Relaxed structures: Cmcm YSi(010) on Pmn21 Cu2HgSiS4(010)

6 cells of YSi(010) on 2 of Cu2HgSiS4(010), with [001] along [100]; the film is strained by −1.2% and −2.6% in the plane and +0.8% along its normal. The learned potential PET-MAD placed the film on the substrate, for up to three pairs of terminations. DFT then relaxed up to 6 Å on each side of the interface, with the rest of the substrate held and the rest of the film rigid, and the same atoms of each slab alone.

The interface (32 Cu, 16 Hg, 64 S, 52 Si and 36 Y atoms), relaxed in r2SCAN+rVV10:
200
Lattice="0 7.58 0 -12.498 0 0 0 0 53.76" pbc="T T F"
S -7.129 1.705 7.202
S -0.88 1.705 7.202
S -7.134 5.898 7.194
S -0.885 5.898 7.194
S -10.461 0.006 7.833
S -4.212 0.006 7.833
Cu -9.2 1.817 7.966
Cu -2.951 1.817 7.966
Cu -9.204 5.772 7.96
Cu -2.955 5.772 7.96
Si -6.332 0.009 8.204
Si -0.083 0.009 8.204
Hg -6.313 3.809 8.38
Hg -0.064 3.809 8.38
S -9.999 3.794 8.596
S -3.75 3.794 8.596
Hg -9.321 0.004 10.291
S -6.771 0.001 10.328
Hg -3.072 0.004 10.291
S -0.522 0.001 10.328
Si -9.4 3.795 10.654
Si -3.151 3.795 10.654
S -7.271 3.791 10.812
S -1.022 3.791 10.812
Cu -12.497 1.874 11.511
Cu -6.248 1.874 11.511
Cu -12.494 5.706 11.508
Cu -6.245 5.706 11.508
S -10.223 2.069 11.621
S -3.973 2.069 11.621
S -10.219 5.523 11.62
S -3.97 5.523 11.62
S -7.096 1.689 13.646
S -0.847 1.689 13.646
S -7.096 5.891 13.646
S -0.847 5.891 13.646
Cu -9.366 1.909 13.742
Cu -3.117 1.909 13.742
Cu -9.366 5.671 13.742
Cu -3.117 5.671 13.742
S -10.392 0 14.473
S -4.143 0 14.473
Si -6.273 0 14.671
Si -0.024 0 14.671
Hg -12.456 3.79 14.854
S -9.921 3.79 14.924
Hg -6.207 3.79 14.854
S -3.671 3.79 14.924
Hg -9.332 0 16.822
S -6.796 0 16.752
Hg -3.083 0 16.822
S -0.547 0 16.752
Si -9.398 3.79 17.005
Si -3.149 3.79 17.005
S -7.268 3.79 17.203
S -1.019 3.79 17.203
Cu -12.49 1.881 17.934
Cu -6.241 1.881 17.934
Cu -12.49 5.699 17.934
Cu -6.241 5.699 17.934
S -10.221 2.101 18.03
S -3.972 2.101 18.03
S -10.221 5.479 18.03
S -3.972 5.479 18.03
S -7.096 1.689 20.065
S -0.847 1.689 20.065
S -7.096 5.891 20.065
S -0.847 5.891 20.065
Cu -9.366 1.909 20.162
Cu -3.117 1.909 20.162
Cu -9.366 5.671 20.162
Cu -3.117 5.671 20.162
S -10.392 0 20.893
S -4.143 0 20.893
Si -6.273 0 21.09
Si -0.024 0 21.09
Hg -12.456 3.79 21.274
S -9.921 3.79 21.344
Hg -6.207 3.79 21.274
S -3.671 3.79 21.344
Hg -9.332 0 23.241
S -6.796 0 23.172
Hg -3.083 0 23.241
S -0.547 0 23.172
Si -9.398 3.79 23.425
Si -3.149 3.79 23.425
S -7.268 3.79 23.622
S -1.019 3.79 23.622
Cu -12.49 1.881 24.353
Cu -6.241 1.881 24.353
Cu -12.49 5.699 24.353
Cu -6.241 5.699 24.353
S -10.221 2.101 24.45
S -3.972 2.101 24.45
S -10.221 5.479 24.45
S -3.972 5.479 24.45
S -0.911 1.716 26.407
S -0.91 5.858 26.408
Cu -9.266 1.865 26.517
Cu -9.267 5.715 26.518
S -7.017 1.635 26.591
Cu -3.185 1.772 26.634
Cu -3.185 5.804 26.634
S -7.018 5.944 26.591
S -10.417 0.001 27.035
Si -0.081 7.578 27.286
S -9.82 3.789 27.526
Hg -6.185 3.79 27.595
Si -6.183 -0.001 27.733
S -3.621 3.788 27.755
S -4.083 7.579 27.768
Hg -0.133 3.786 27.982
Hg -9.568 7.57 29.327
S -0.344 7.577 29.401
Si -9.572 3.787 29.582
S -7.111 0.001 29.863
Si -3.663 3.789 29.871
Cu -0.165 2.245 30.112
Cu -0.167 5.329 30.111
S -7.548 3.791 30.22
S -4.62 2.108 30.718
S -10.434 2.157 30.73
S -10.438 5.414 30.731
S -4.618 5.472 30.716
Hg -2.569 0 30.778
S -1.69 3.787 30.753
Cu -6.86 1.867 31.357
Cu -6.859 5.715 31.356
Y -9.086 0.003 32.841
Y -4.674 0.003 32.842
Y -9.07 3.792 32.808
Y -4.715 3.792 32.94
Y -0.623 0.003 33.045
Y -0.626 3.793 33.107
Si -6.919 1.87 33.712
Si -6.919 5.714 33.711
Si -11.079 1.873 33.92
Si -2.689 1.897 33.924
Si -11.078 5.713 33.919
Si -2.689 5.688 33.923
Si -6.904 3.793 35.228
Si -6.907 0.002 35.26
Si -11.06 0.003 35.444
Si -2.725 0.003 35.42
Si -11.054 3.793 35.416
Si -2.734 3.792 35.435
Y -8.961 1.9 36.049
Y -8.961 5.685 36.049
Y -4.838 1.894 36.061
Y -0.638 1.897 36.143
Y -4.838 5.691 36.061
Y -0.638 5.688 36.143
Y -11.065 0.003 38.384
Y -6.899 0.003 38.384
Y -2.733 0.003 38.384
Y -11.065 3.793 38.384
Y -6.899 3.793 38.384
Y -2.733 3.793 38.384
Si -8.982 1.896 39.091
Si -4.816 1.896 39.091
Si -0.65 1.896 39.091
Si -8.982 5.686 39.091
Si -4.816 5.686 39.091
Si -0.65 5.686 39.091
Si -8.982 0.002 40.678
Si -4.816 0.002 40.678
Si -0.65 0.002 40.678
Si -8.982 3.792 40.678
Si -4.816 3.792 40.678
Si -0.65 3.792 40.678
Y -11.064 1.897 41.386
Y -6.899 1.897 41.386
Y -2.732 1.897 41.386
Y -11.064 5.687 41.386
Y -6.899 5.687 41.386
Y -2.732 5.687 41.386
Y -8.98 0.003 43.668
Y -4.814 0.003 43.668
Y -0.648 0.003 43.668
Y -8.98 3.793 43.668
Y -4.814 3.793 43.668
Y -0.648 3.793 43.668
Si -11.066 1.897 44.396
Si -6.9 1.897 44.396
Si -2.734 1.897 44.396
Si -11.066 5.688 44.396
Si -6.9 5.688 44.396
Si -2.734 5.688 44.396
Si -11.066 0.001 45.963
Si -6.9 0.001 45.963
Si -2.734 0.001 45.963
Si -11.066 3.791 45.963
Si -6.9 3.791 45.963
Si -2.734 3.791 45.963
Y -8.982 1.899 46.618
Y -4.816 1.899 46.618
Y -0.65 1.899 46.618
Y -8.982 5.689 46.618
Y -4.816 5.689 46.618
Y -0.65 5.689 46.618

The strained slab of Cmcm YSi(010) alone (36 Si and 36 Y atoms), relaxed in r2SCAN+rVV10:
72
Lattice="0 7.58 0 -12.498 0 0 0 0 26.88" pbc="T T F"
Y -9.017 0.002 6.697
Y -4.851 0.002 6.697
Y -0.685 0.002 6.697
Y -9.017 3.792 6.697
Y -4.851 3.792 6.697
Y -0.684 3.792 6.697
Si -11.1 1.897 7.335
Si -6.934 1.896 7.335
Si -2.768 1.897 7.335
Si -11.1 5.686 7.335
Si -6.934 5.686 7.335
Si -2.768 5.686 7.335
Si -11.1 0.002 8.935
Si -6.933 0.002 8.935
Si -2.768 0.002 8.935
Si -11.1 3.792 8.935
Si -6.934 3.792 8.935
Si -2.768 3.792 8.935
Y -9.017 1.896 9.628
Y -4.851 1.897 9.628
Y -0.685 1.897 9.628
Y -9.017 5.686 9.628
Y -4.851 5.686 9.628
Y -0.684 5.686 9.628
Y -11.1 0.001 11.94
Y -6.933 0.001 11.94
Y -2.768 0.001 11.94
Y -11.1 3.791 11.94
Y -6.933 3.791 11.94
Y -2.768 3.791 11.94
Si -9.016 1.893 12.647
Si -4.85 1.893 12.647
Si -0.684 1.893 12.647
Si -9.016 5.684 12.647
Si -4.85 5.684 12.647
Si -0.684 5.684 12.647
Si -9.017 0 14.234
Si -4.851 0 14.234
Si -0.685 0 14.234
Si -9.017 3.79 14.234
Si -4.851 3.79 14.234
Si -0.685 3.79 14.234
Y -11.099 1.895 14.941
Y -6.933 1.895 14.941
Y -2.767 1.895 14.941
Y -11.099 5.685 14.941
Y -6.933 5.685 14.941
Y -2.767 5.685 14.941
Y -9.015 0.001 17.224
Y -4.849 0.001 17.224
Y -0.683 0.001 17.224
Y -9.015 3.791 17.224
Y -4.849 3.791 17.224
Y -0.683 3.791 17.224
Si -11.101 1.895 17.952
Si -6.935 1.895 17.952
Si -2.769 1.895 17.952
Si -11.101 5.685 17.952
Si -6.935 5.685 17.952
Si -2.769 5.685 17.952
Si -11.101 3.789 19.519
Si -6.934 3.789 19.519
Si -2.769 3.789 19.519
Si -11.101 7.579 19.519
Si -6.934 7.579 19.519
Si -2.769 7.579 19.519
Y -9.017 1.897 20.174
Y -4.851 1.897 20.174
Y -0.685 1.897 20.174
Y -9.017 5.687 20.174
Y -4.851 5.687 20.174
Y -0.685 5.687 20.174
